Relaxed structures: Ibam SiS2(010) on Aem2 Bi2TeO5(100)

3 cells of SiS2(010) on 2 of Bi2TeO5(100), with [100] along [001]; the film is strained by −0.8% and −1.5% in the plane and +1.9% along its normal. The learned potential PET-MAD placed the film on the substrate, for up to three pairs of terminations. DFT then relaxed up to 6 Å on each side of the interface, with the rest of the substrate held and the rest of the film rigid, and the same atoms of each slab alone.

The interface (32 Bi, 80 O, 48 S, 24 Si and 16 Te atoms), relaxed in r2SCAN+rVV10:
200
Lattice="5.4944 0 0 0 16.4394 0 0 0 56" pbc="T T F"
O 1.599 2.393 7.558
O 1.614 5.812 7.561
O 4.346 10.613 7.558
O 4.361 14.032 7.561
Bi 0.242 4.11 8.142
Bi 2.99 12.329 8.142
Te 2.973 1.324 8.255
Te 2.977 6.899 8.253
Te 0.226 9.543 8.255
Te 0.23 15.119 8.253
O 4.063 2.601 9.096
O 4.079 5.635 9.099
O 1.316 10.82 9.096
O 1.332 13.855 9.099
O 2.122 0.672 9.787
O 2.12 7.555 9.78
O 4.869 8.892 9.787
O 4.867 15.774 9.78
O 0.898 4.103 10.079
O 3.645 12.323 10.079
Bi 2.832 4.109 11.118
Bi 0.085 12.329 11.118
Bi 0.23 1.394 11.243
Bi 0.229 6.827 11.244
Bi 2.977 9.614 11.243
Bi 2.976 15.047 11.244
O 1.771 2.643 12.295
O 1.771 5.577 12.295
O 4.518 10.863 12.295
O 4.518 13.796 12.295
O 1.351 0 12.505
O 4.098 0 12.505
O 1.351 8.22 12.505
O 4.098 8.22 12.505
O 4.518 2.643 12.714
O 4.518 5.577 12.714
O 1.771 10.863 12.714
O 1.771 13.796 12.714
Bi 2.979 1.397 13.767
Bi 2.979 6.823 13.767
Bi 0.232 9.617 13.767
Bi 0.232 15.043 13.767
Bi 0.078 4.11 13.893
Bi 2.825 12.329 13.893
O 3.633 4.11 14.914
O 0.886 12.329 14.914
O 4.872 0.735 15.236
O 4.872 7.485 15.236
O 2.125 8.954 15.236
O 2.125 15.705 15.236
O 1.323 2.611 15.916
O 1.323 5.608 15.916
O 4.07 10.831 15.916
O 4.07 13.828 15.916
Te 0.278 1.31 16.761
Bi 2.903 4.11 16.843
Te 0.278 6.91 16.761
Te 3.025 9.53 16.761
Bi 0.156 12.329 16.843
Te 3.025 15.129 16.761
O 4.426 2.386 17.508
O 4.426 5.833 17.508
O 1.679 10.606 17.508
O 1.679 14.053 17.508
O 1.679 2.386 19.023
O 1.679 5.833 19.023
O 4.426 10.606 19.023
O 4.426 14.053 19.023
Bi 0.156 4.11 19.688
Bi 2.903 12.329 19.688
Te 3.025 1.31 19.77
Te 3.025 6.91 19.77
Te 0.278 9.53 19.77
Te 0.278 15.129 19.77
O 4.07 2.611 20.614
O 4.07 5.608 20.614
O 1.323 10.831 20.614
O 1.323 13.828 20.614
O 2.125 0.735 21.295
O 2.125 7.485 21.295
O 4.872 8.954 21.295
O 4.872 15.705 21.295
O 0.886 4.11 21.617
O 3.633 12.329 21.617
Bi 2.825 4.11 22.638
Bi 0.078 12.329 22.638
Bi 0.232 1.397 22.763
Bi 0.232 6.823 22.763
Bi 2.979 9.617 22.763
Bi 2.979 15.043 22.763
O 1.771 2.643 23.816
O 1.771 5.577 23.816
O 4.518 10.863 23.816
O 4.518 13.796 23.816
O 1.351 0 24.026
O 4.098 0 24.026
O 1.351 8.22 24.026
O 4.098 8.22 24.026
O 4.511 2.655 24.23
O 4.522 5.566 24.235
O 1.771 10.875 24.229
O 1.781 13.787 24.232
Bi 2.979 1.395 25.277
Bi 2.978 6.824 25.281
Bi 0.233 9.614 25.277
Bi 0.233 15.044 25.282
Bi 0.066 4.106 25.416
Bi 2.826 12.328 25.405
O 0.893 12.323 26.443
O 3.623 4.091 26.458
O 4.972 0.742 26.596
O 2.219 8.94 26.625
O 4.92 7.492 26.703
O 2.167 15.726 26.737
O 1.269 2.66 27.545
O 1.382 5.643 27.495
O 4.087 10.833 27.489
O 4.172 13.894 27.463
Te 0.197 1.286 28.225
Te 2.986 9.51 28.219
Te 0.245 6.913 28.272
Te 3.018 15.122 28.278
Bi 2.967 4.1 28.391
Bi 0.252 12.322 28.379
O 4.229 2.238 28.883
O 1.575 10.53 28.875
O 4.399 5.82 28.966
O 1.721 13.979 28.964
S 5.407 3.864 31.297
S 2.041 1.004 31.485
S 2.079 6.69 31.474
S 5.102 9.318 31.542
S 1.877 12.101 31.562
S 5.038 14.828 31.593
Si 0.965 5.222 32.547
Si 0.946 2.491 32.552
Si 0.821 7.96 32.645
Si 0.744 10.708 32.695
Si 0.716 13.447 32.722
Si 0.777 16.192 32.667
S 5.181 1.234 33.733
S 2.14 3.85 33.682
S 5.215 6.496 33.725
S 1.925 9.342 33.829
S 5.042 12.055 33.837
S 1.882 14.818 33.862
S 2.386 1.114 36.349
S 4.71 3.854 36.349
S 2.386 6.594 36.349
S 4.71 9.334 36.349
S 2.386 12.073 36.349
S 4.71 14.814 36.349
Si 3.547 2.485 37.491
Si 3.548 5.223 37.491
Si 3.547 7.964 37.491
Si 3.548 10.703 37.491
Si 3.547 13.444 37.491
Si 3.548 16.183 37.491
S 4.706 1.115 38.635
S 2.386 3.854 38.632
S 4.706 6.595 38.635
S 2.386 9.334 38.632
S 4.706 12.075 38.635
S 2.386 14.814 38.632
S 1.963 1.114 41.185
S 5.133 3.854 41.186
S 1.963 6.594 41.185
S 5.133 9.334 41.186
S 1.963 12.074 41.185
S 5.133 14.813 41.186
Si 0.801 2.483 42.327
Si 0.8 5.224 42.327
Si 0.801 7.963 42.327
Si 0.8 10.704 42.327
Si 0.801 13.443 42.327
Si 0.8 16.184 42.327
S 5.133 1.115 43.468
S 1.959 3.855 43.471
S 5.133 6.594 43.468
S 1.959 9.335 43.471
S 5.133 12.074 43.468
S 1.959 14.815 43.471
S 2.393 1.112 46.093
S 4.7 3.853 46.09
S 2.393 6.592 46.093
S 4.7 9.333 46.09
S 2.393 12.072 46.093
S 4.7 14.812 46.09
Si 3.546 2.484 47.241
Si 3.549 5.223 47.242
Si 3.546 7.964 47.241
Si 3.549 10.702 47.242
Si 3.546 13.444 47.241
Si 3.549 16.182 47.242
S 4.692 1.116 48.403
S 2.405 3.854 48.405
S 4.692 6.595 48.403
S 2.405 9.333 48.405
S 4.692 12.075 48.403
S 2.405 14.813 48.405

The strained slab of Ibam SiS2(010) alone (48 S and 24 Si atoms), relaxed in r2SCAN+rVV10:
72
Lattice="5.4944 0 0 0 16.4394 0 0 0 30.24" pbc="T T F"
S 1.941 1.107 6.628
S 5.148 3.847 6.62
S 1.935 6.593 6.626
S 5.138 9.326 6.627
S 1.931 12.067 6.625
S 5.144 14.81 6.623
Si 0.795 2.478 7.787
Si 0.794 5.217 7.785
Si 0.787 7.958 7.789
Si 0.786 10.697 7.788
Si 0.789 13.438 7.787
Si 0.795 16.176 7.787
S 5.135 1.108 8.937
S 1.949 3.851 8.937
S 5.13 6.584 8.936
S 1.94 9.329 8.941
S 5.127 12.068 8.936
S 1.944 14.805 8.94
S 2.375 1.108 11.564
S 4.699 3.848 11.564
S 2.375 6.588 11.564
S 4.699 9.328 11.564
S 2.375 12.068 11.564
S 4.699 14.808 11.564
Si 3.536 2.479 12.705
Si 3.537 5.217 12.706
Si 3.536 7.958 12.705
Si 3.537 10.697 12.706
Si 3.536 13.438 12.705
Si 3.537 16.177 12.706
S 4.695 1.109 13.85
S 2.375 3.849 13.847
S 4.695 6.589 13.85
S 2.375 9.329 13.847
S 4.695 12.069 13.85
S 2.375 14.808 13.847
S 1.952 1.108 16.4
S 5.122 3.848 16.4
S 1.952 6.588 16.4
S 5.122 9.328 16.4
S 1.952 12.068 16.4
S 5.122 14.808 16.4
Si 0.79 2.477 17.542
Si 0.789 5.219 17.541
Si 0.79 7.957 17.542
Si 0.789 10.698 17.541
Si 0.79 13.437 17.542
Si 0.789 16.178 17.541
S 5.122 1.109 18.683
S 1.948 3.849 18.686
S 5.122 6.589 18.683
S 1.948 9.329 18.686
S 5.122 12.068 18.683
S 1.948 14.809 18.686
S 2.382 1.107 21.307
S 4.689 3.847 21.305
S 2.382 6.586 21.307
S 4.689 9.327 21.305
S 2.382 12.066 21.307
S 4.689 14.807 21.305
Si 3.535 2.478 22.456
Si 3.538 5.217 22.457
Si 3.535 7.958 22.456
Si 3.538 10.697 22.457
Si 3.535 13.438 22.456
Si 3.538 16.176 22.457
S 4.681 1.11 23.618
S 2.394 3.848 23.62
S 4.681 6.59 23.618
S 2.394 9.327 23.62
S 4.681 12.069 23.618
S 2.394 14.807 23.62
